Relaxed structures: amorphous As37Te40Se23

A learned potential made each cell by melting and quenching, and DFT then relaxed it at 0 K.

A cell of the glass, with its volume free (As36Se22Te39), relaxed in r2SCAN+rVV10:
97
Lattice="14.5499 0 0 0 14.5499 0 0 0 14.5499" pbc="T T T"
Te 9.899 12.709 0.093
As 9.74 7.082 0.162
Se 12.872 0.765 0.252
Te 7.113 3.691 0.272
As 2.462 8.991 0.287
Te 3.43 1.827 0.423
Se 11.185 4.035 0.381
Te 7.184 6.43 0.448
Se 9.052 9.384 0.366
Se 6.386 12.714 0.402
Te 2.741 13.743 0.539
Te 13.739 11.764 0.609
Te 3.71 5.513 1.537
As 11.97 13.46 1.523
Se 14.357 3.654 1.742
As 12.507 9.631 1.684
As 12.287 2.486 1.935
Se 9.128 1.006 2.238
Te 5.565 9.213 2.258
As 4.098 11.388 2.338
As 1.051 0.03 2.373
Se 0.301 7.171 2.373
As 2.688 7.704 2.444
As 8.447 3.345 2.532
Se 10.492 7.077 2.481
As 5.791 13.205 2.693
As 9.238 9.123 2.811
As 14.526 9.408 3.108
Se 11.061 10.698 3.247
Te 6.024 2.989 3.527
Se 7.813 12.16 3.54
Te 2.739 1.293 4.003
As 0.661 12.804 4.105
Se 13.091 5.666 4.478
Se 13.567 1.289 4.688
Te 2.932 11.529 4.688
Te 5.491 6.368 4.75
Te 11.569 3.864 5.493
Te 13.742 9.436 5.646
As 12.014 14.188 5.613
As 1.033 0.164 5.684
Te 2.154 4.376 5.692
As 6.961 11.651 5.734
Te 10.266 7.851 5.852
Se 5.926 13.847 5.894
Te 9.731 1.013 5.958
Se 4.886 8.546 5.991
As 2.374 8.598 5.962
Te 9.172 5.33 6.106
Te 6.144 2.829 6.304
As 12.846 7.068 6.39
As 4.558 4.912 6.745
Se 9.112 11.949 6.87
As 3.819 13.527 7.068
Te 1.531 6.474 7.431
As 4.387 11.132 7.759
As 12.958 0.059 7.881
Se 2.246 10.004 7.977
Te 14.32 12.329 7.987
As 8.879 10.095 8.405
As 9.587 1.162 8.586
Te 6.799 6.938 8.635
Te 11.442 9.623 8.752
Te 4.504 0.781 9.017
Te 12.122 3.315 9.146
As 11.028 13.765 9.094
Te 2.311 2.445 9.182
Se 7.693 14.302 9.242
Te 1.49 13.398 9.82
As 13.101 5.628 9.875
As 9.165 7.026 9.861
Te 6.697 3.42 10.188
Te 5.103 11.449 10.252
Te 3.588 5.637 10.418
Te 14.358 9.462 10.879
Se 0.395 4.61 11.049
As 5.741 7.099 11.015
Te 8.731 11.035 10.969
As 7.835 1.263 11.134
Te 3.985 9.1 11.147
Te 11.741 10.679 11.341
Te 9.146 4.907 11.42
Te 11.837 14.478 11.479
As 11.663 2.619 11.635
Se 8.392 8.535 11.676
Te 1.175 11.54 11.935
Te 2.89 2.018 12.017
Te 11.694 6.291 12.007
Se 6.122 0.021 12.236
As 13.968 3.023 12.594
As 4.073 4.31 12.588
Se 1.582 7.394 13.321
As 2.124 5.147 14.037
As 13.391 4.812 14.276
Se 4.827 9.19 14.268
As 9.33 0.674 14.359
As 6.824 0.459 14.487

A cell of the glass, with its volume free (As36Se23Te39), relaxed in r2SCAN+rVV10:
98
Lattice="14.4956 0 0 0 14.4956 0 0 0 14.4956" pbc="T T T"
As 13.115 0.418 0.077
Te 0.308 12.885 0.097
As 2.938 9.154 0.186
Te 3.523 5.243 0.632
Te 11.268 4.138 0.965
As 4.374 -0.001 1.12
Te 9.398 13.362 1.186
As 1.268 6.225 1.587
Se 3.857 12.202 1.573
As 13.723 8.721 1.707
Te 12.375 11.03 1.869
Te 2.223 1.198 2.002
As 8.682 9.649 2.314
Te 6.424 3.075 2.386
Se 12.57 0.33 2.463
As 10.257 1.01 2.491
Te 9.443 7.138 2.625
Se 6.28 9.485 2.65
As 12.549 5.468 2.88
Te 0.381 4.179 2.953
Te 6.057 0.471 3.141
As 2.561 7.65 3.222
Se 0.952 9.475 3.261
As 4.487 4.065 3.878
As 3.335 11.915 3.888
Se 5.675 6.166 4.017
As 11.259 4.05 4.486
Te 2.101 14.123 4.524
As 12.155 10.769 4.608
Se 12.357 8.402 4.938
Te 10.506 0.306 5.03
As 6.363 10.081 5.018
Se 5.479 12.34 5.011
As 10.002 7.818 5.147
Te 9.602 11.031 5.173
Se 2.223 6.478 5.341
As 13.361 3.394 5.707
Se 4.218 9.21 5.709
Te 7.979 0.634 5.992
Te 7.824 3.42 6.068
Se 10.465 5.615 6.116
As 4.526 6.826 6.065
Te 5.066 3.078 6.316
As 0.283 11.239 6.311
Te 1.868 2.512 6.644
Se 13.613 5.44 6.905
Se 2.179 12.341 7.301
Se 0.385 9.183 7.63
Te 12.813 1.643 7.658
As 1.253 4.879 7.941
As 10.047 10.8 7.85
Te 12.824 12.242 7.855
Te 7.063 8.164 8.179
Se 10.818 8.626 8.177
Te 4.658 14.271 8.231
As 10.323 2.224 8.254
Te 7.412 10.835 8.57
Te 2.146 1.278 9.131
Se 6.831 4.828 9.075
As 9.024 5.876 9.157
As 2.625 10.835 9.16
As 13.516 10.155 9.406
Te 4.364 7.839 9.545
Te 6.471 1.198 9.738
Te 10.077 0.08 9.755
Te 0.238 3.514 10.008
Se 4.297 12.387 10.043
As 3.825 4.201 10.083
Te 10.739 3.992 10.154
Te 1.503 7.179 10.215
Se 0.759 11.308 10.664
As 5.501 5.822 10.878
Te 12.599 0.253 11.007
As 10.856 8.257 10.994
As 8.554 7.122 11.24
Te 10.183 10.79 11.27
As 4.507 2.163 11.41
As 1.963 4.906 11.557
As 8.122 3.313 11.914
Te 12.936 6.02 12.032
As 6.041 9.786 12.329
Te 1.338 14.356 12.399
Se 7.544 13.007 12.534
Te 3.656 10.84 12.774
Se 8.892 5.393 12.965
Te 12.405 11.369 12.992
Se 5.958 3.057 13.112
As 11.286 13.806 13.208
As 3.752 7.23 13.337
Se 9.378 1.859 13.454
Te 2.157 2.261 13.607
Te 11.584 7.785 13.657
Te 13.414 3.892 13.786
Se 6.008 7.91 13.88
Te 0.451 9.044 13.854
As 6.926 11.272 14.105
As 7.668 0.304 14.234
Se 8.85 9.737 14.4

A cell of the glass, with its volume free (As38Se23Te41), relaxed in r2SCAN+rVV10:
102
Lattice="14.7319 0 0 0 14.7319 0 0 0 14.7319" pbc="T T T"
As 0.336 2.849 0.112
As 8.441 6.021 0.447
As 3.464 11.972 0.542
Te 1.435 10.317 0.686
Te 1.213 5.305 0.926
Te 8.881 9.767 0.916
As 11.141 11.101 0.92
Te 5.759 1.285 1.037
As 9.901 3.948 0.956
Te 11.739 1.427 1.306
As 3.809 3.017 1.333
As 4.97 10.516 1.861
Te 6.769 12.464 2.158
Te 2.631 13.542 2.441
Te 13.293 13.057 2.945
Te 9.467 0.607 2.988
Te 13.7 8.907 2.978
As 5.034 14.363 2.99
As 13.208 2.631 3.054
As 2.85 7.49 3.112
Te 5.473 7.057 3.155
Te 9.521 8.152 3.16
As 0.974 10.628 3.267
Se 7.889 4.398 3.438
As 10.31 4.919 3.653
As 7.565 2.153 4.143
As 1.862 4.02 4.121
Te 14.379 0.59 4.329
Se 2.778 9.476 4.454
As 11.4 2.962 4.748
Te 4.3 3.332 4.789
Se 1.932 6.273 4.965
Te 8.065 9.576 5.061
Te 8.495 13.485 5.17
Te 12.445 9.675 5.311
As 12.867 12.271 5.417
As 5.871 8.162 5.502
Se 10.331 6.289 5.594
Te 4.177 0.497 5.756
Te 4.321 12.271 6.002
Te 12.826 4.794 6.053
Te 0.54 3.123 6.235
Te 0.545 12.013 6.547
Te 8.493 2.69 6.555
Se 6.988 6.345 6.651
Te 6.823 11.943 7.048
Se 11.417 0.258 7.066
As 9.02 0.195 7.32
As 5.112 5.374 7.86
Te 0.235 7.5 7.957
As 14.666 14.159 7.978
Te 10.49 11.675 8.119
Te 3.537 1.134 8.465
Se 3.811 7.31 8.471
Se 11.305 7.885 8.494
As 11.475 2.064 8.674
As 13.27 9.276 8.811
Se 13.789 2.166 9.198
As 9.549 9.382 9.172
Se 1.934 4.318 9.31
As 5.4 8.896 9.296
As 2.031 13.853 9.274
Te 8.654 6.089 9.355
Te 5.875 13.892 9.506
Se 3.529 10.373 9.556
Te 6.805 2.587 9.757
Se 13.524 13.094 9.891
As 6.262 5.149 10.091
As 0.287 5.89 10.076
As 10.471 12.792 10.55
Te 10.386 0.675 10.792
Se 11.746 4.532 10.824
Te 7.822 12.154 10.772
As 13.558 0.406 11.184
Se 1.416 0.536 11.16
Se 13.74 8.849 11.171
As 9.498 4.913 11.534
As 1.96 6.959 11.645
Se 5.856 8.209 11.611
Se 9.923 9.539 11.585
Te 3.164 4.606 11.732
As 3.825 11.166 11.802
As 12.154 10.479 12.042
Se 1.439 11.49 11.993
Te 4.817 14.474 11.981
Se 5.738 2.194 12.098
Se 14.574 3.319 12.554
As 12.146 3.202 12.813
As 4.015 8.925 12.989
As 1.555 13.597 13.142
As 7.187 4.732 13.484
Te 10.362 6.716 13.456
Te 7.644 12.923 13.512
Te 0.208 6.884 13.667
Te 13.816 13.864 13.788
Te 8.552 2.48 13.925
Te 10.365 13.079 14.02
Se 12.528 9.667 14.26
Se 2.477 1.809 14.442
Se 5.824 9.576 14.527
As 11.928 4.915 14.605
Te 4.773 5.083 14.577

A cell of the glass, with its volume free (As36Se23Te39), relaxed in r2SCAN+rVV10:
98
Lattice="14.644 0 0 0 14.644 0 0 0 14.644" pbc="T T T"
Te 13.055 14.347 0.037
Te 13.651 5.841 0.41
Te 6.213 1.431 0.465
Te 9.845 2.038 0.469
As 7.381 12.414 0.459
As 10.251 5.917 1.101
As 12.07 7.669 1.43
Te 1.374 2.67 1.454
Se 4.676 5.599 1.594
Te 1.458 8.736 1.679
Se 5.855 13.773 1.723
Se 7.332 10.514 2.007
Te 13.148 11.288 2.025
As 6.825 4.685 2.1
Se 10.38 13.405 2.435
As 1.159 13.914 2.401
Se 10.913 4.156 2.587
Te 8.331 6.943 2.716
As 14.304 1.222 2.822
As 13.3 4.739 2.847
As 3.564 2.343 2.863
As 3.609 8.787 3.187
Se 3.817 11.177 3.184
Se 1.742 5.421 3.745
Se 12.836 6.959 3.69
As 6.112 11.322 3.931
Se 0.273 12.284 3.893
Te 9.019 0.277 4.045
As 11.501 11.928 3.971
Te 3.017 0.101 4.145
Se 10.185 9.833 4.122
As 2.938 3.68 4.934
Se 6.414 9.168 4.997
Te 5.426 4.763 5.135
Te 1.891 9.014 5.191
Te 0.326 1.712 5.341
Te 8.709 6.022 5.365
As 0.736 6.634 5.606
Te 12.595 3.169 5.716
Se 13.219 9.804 5.822
Te 10.913 0.917 5.973
Te 6.33 1.319 5.959
As 8.361 12.194 5.965
As 11.078 6.797 6.224
As 4.231 6.798 6.441
As 10.886 9.319 6.39
Te 6.259 13.354 7.055
Te 7.403 10.033 7.278
Te 2.207 5.53 7.535
Se 10.213 12.69 7.454
Te 8.153 2.334 7.844
As 14.424 10.092 7.871
Se 5.63 7.029 8.41
Se 13.705 13.653 8.357
Te 9.78 6.628 8.558
Te 3.966 0.468 8.766
Se 13.531 8.05 8.77
As 6.051 3.427 8.986
As 12.215 0.754 9.233
As 11.338 4.718 9.347
As 8.958 13.353 9.396
Te 1.222 1.517 9.571
Te 13.053 11.504 9.639
Se 2.464 8.667 9.862
Te 4.696 11.328 9.914
As 2.845 13.119 10.222
As 4.094 6.908 10.288
As 5.752 1.467 10.479
As 2.755 3.524 10.463
As 0.101 5.574 10.459
Te 8.523 10.995 10.541
Se 13.545 2.036 10.789
Te 9.646 3.168 10.756
Te 7.427 4.767 10.817
As 0.289 8.016 10.778
Te 10.938 13.985 11.058
Se 5.942 8.09 11.364
As 6.51 12.458 11.428
Te 12.363 5.633 11.605
Se 4.264 2.536 12.041
Te 9.651 7.388 12.255
As 3.716 13.958 12.434
Te 1.406 4.522 12.462
As 2.24 10.74 12.565
As 14.562 13.602 12.625
Te 11.911 8.927 13.074
Se 1.759 0.338 13.344
Te 8.109 0.68 13.264
As 5.913 11.178 13.456
Te 12.15 2.17 13.655
Te 2.194 8.313 13.69
As 5.15 5.505 13.833
As 5.588 7.969 13.757
Se 0.265 11.47 13.764
As 3.696 12.093 14.04
Se 7.282 4.495 14.327
Te 8.142 8.593 14.263
Te 10.845 10.968 14.548

A cell of the glass, with its volume free (As38Se23Te41), relaxed in r2SCAN+rVV10:
102
Lattice="14.8447 0 0 0 14.8447 0 0 0 14.8447" pbc="T T T"
Se 8.681 7.868 0.255
Te 13.294 6.993 0.358
As 12.333 13.317 0.383
Se 11.934 2.955 0.618
Te 1.425 4.663 0.845
As 10.523 9.393 0.778
Se 4.243 2.417 0.864
Te 1.789 9.729 0.888
As 9.914 5.913 1.004
Se 7.107 13.316 1.008
Se 3.49 13.497 1.192
Te 14.746 14.132 1.229
Te 7.787 4.272 1.381
Te 4.71 7.052 1.357
As 9.137 12.331 1.816
As 3.674 11.195 2.091
As 2.232 2.507 2.232
Te 10.732 14.469 2.161
Se 13.297 9.176 2.846
As 6.264 5.581 3.007
As 0.804 8.574 2.99
As 5.968 13.182 3.174
Se 10.173 6.623 3.297
As 7.907 7.433 3.5
Te 5.592 0.917 3.704
Se 14.438 4.89 3.726
As 1.823 5.823 3.894
Te 7.792 10.319 3.856
Se 2.396 11.978 3.977
Se 4.272 8.466 4.196
Te 8.339 2.904 4.318
Te 12.28 11.124 4.361
Te 13.337 14.618 4.364
Te 3.153 3.593 4.466
Se 7.824 12.83 4.664
As 2.052 9.777 4.915
As 5.981 9.43 5.607
As 9.787 4.64 5.722
As 13.153 5.501 5.667
As 7.654 7.614 5.968
Te 10.967 9.33 6.132
Te 11.216 13.666 6.067
Te 0.644 14.677 6.106
As 6.221 0.277 6.182
As 13.418 8.435 6.167
Te 11.933 3.249 6.263
Se 8.454 1.21 6.363
Te 1.872 6.791 6.367
As 6.323 5.596 6.541
Te 14.567 10.827 6.573
Se 4.883 1.955 7.289
Te 0.712 2.302 7.343
Te 3.909 12.992 7.422
As 14.826 5.415 7.551
Te 3.591 10.285 7.874
Te 8.344 4.661 8.001
As 12.805 13.447 8.184
Te 10.633 6.563 8.297
Te 5.186 6.791 8.569
Te 13.512 7.524 8.652
Se 1.191 10.017 8.686
Se 7.642 12.8 8.841
Se 12.154 0.805 8.96
As 6.931 10.51 9.33
Te 8.253 1.281 9.43
As 5.625 1.264 9.461
As 5.443 13.564 9.523
As 14.301 1.642 9.631
Se 11.308 12.062 9.552
Te 13.242 4.009 10.082
Te 2.988 3.832 10.153
Te 1.873 6.304 10.317
As 13.309 10.931 10.413
Te 5.625 4.731 10.456
As 1.895 12.424 10.84
Se 2.685 14.738 10.79
Se 14.383 13.046 10.903
As 5.109 11.128 10.961
Te 10.627 6.954 11.099
As 8.543 10.267 11.206
Te 7.784 7.795 11.503
Te 7.642 0.389 12.052
As 10.71 2.751 12.107
Te 4.938 8.679 12.198
Te 8.754 4.516 12.334
As 14.255 4.002 12.516
As 6.981 11.736 12.521
Te 0.298 6.478 12.788
Te 6.593 2.734 13.049
As 3.019 0.658 13.06
Te 13.29 10.592 13.055
Se 1.94 11.977 13.21
Se 11.806 14.68 13.304
As 11.999 4.418 13.508
As 11.811 8.496 13.685
As 3.916 13.24 13.682
Te 0.567 1.01 14.004
As 3.328 3.93 14.026
Se 4.977 5.752 14.012
As 10.356 1.514 14.278
Te 5.912 10.196 14.346
Se 9.766 11.402 14.497

A cell of the glass, with its volume free (As36Se23Te39), relaxed in r2SCAN+rVV10:
98
Lattice="14.5592 0 0 0 14.5592 0 0 0 14.5592" pbc="T T T"
As 13.458 3.927 0.401
Te 0.007 1.542 0.51
Te 4.318 6.568 0.601
Se 9.685 6.011 0.787
As 5.147 12.738 0.916
Se 4.755 10.362 0.976
Se 3.531 2.252 1.217
As 5.77 3.106 1.498
Se 12.978 7.224 1.492
Te 13.71 11.225 1.593
Te 8.085 7.899 1.659
As 11.085 10.552 1.683
Se 9.765 12.527 2.07
Te 1.255 5.3 2.46
Se 6.861 1.242 2.697
As 8.623 4.938 2.661
As 0.375 7.848 2.771
Te 12.51 0.244 3.107
Te 10.335 2.867 3.085
Te 13.119 4.088 3.075
Te 0.234 13.255 3.229
Te 4.394 7.375 3.275
Te 4.216 12.873 3.375
Te 10.521 9.473 4.014
As 4.943 0.789 4.068
As 11.007 12.895 4.136
Te 3.442 4.965 4.228
Se 1.584 1.672 4.562
As 9.845 5.971 4.556
As 7.494 13.074 4.687
As 13.707 7.481 4.897
As 12.936 9.819 4.942
Te 2.007 10.421 5.102
As 5.38 10.366 5.416
Se 9.465 14.269 5.401
As 13.951 1.87 5.589
As 10.095 3.748 5.621
Se 8.055 6.856 5.849
Se 7.805 3.091 5.993
Se 7.678 11.086 6.036
Se 6.064 14.505 6.042
As 6.408 5.072 6.18
Te 1.268 8.033 6.325
As 2.414 0.44 6.569
Se 5.275 8.301 6.723
As 14.265 12.726 6.746
Te 14.385 4.159 6.899
As 4.074 11.625 7.152
As 10.211 8.802 7.261
Se 3.531 2.448 7.363
As 12.527 9.874 7.426
Se 11.954 12.252 7.478
As 0.11 0.505 7.616
Te 11.621 1.31 7.938
Se 11.427 6.948 8.163
As 3.665 9.373 8.168
Se 6.102 5.077 8.575
Te 1.022 11.508 8.733
As 12.656 3.613 8.79
Te 3.555 5.858 8.94
Te 6.153 12.327 8.853
Te 9.071 1.703 9.013
Te 9.584 5.372 8.994
Te 8.386 9.195 9.2
Te 0.416 6.377 9.473
As 3.738 2.203 9.768
Te 2.624 14.358 9.802
As 5.108 9.631 10.175
Te 9.895 12.303 10.246
Se 6.056 1.591 10.274
Se 14.197 2.717 10.45
As 13.663 11.89 10.461
As 8.397 7.059 10.663
As 0.769 8.701 10.719
Se 13.048 9.563 10.888
As 4.71 13.082 10.908
As 11.701 14.078 11.001
Te 4.077 7.306 11.248
Se 3.493 11.003 11.352
Te 10.013 1.468 11.64
As 14.422 4.82 11.652
Te 6.613 3.611 11.778
Te 10.783 4.567 11.911
Te 10.536 7.386 12.196
Te 8.16 12.809 12.349
Te 0.18 12.646 12.73
As 1.435 1.644 12.839
Te 2.14 4.2 12.811
Te 1.159 7.866 13.195
As 5.984 9.729 13.515
Te 12.099 13.151 13.463
As 3.738 1.057 13.685
Te 13.151 8.712 13.949
Te 8.426 10.549 13.917
Te 7.241 2.191 14.045
As 6.603 7.396 14.13
Se 3.126 13.349 14.261
Se 11.123 3.587 14.419
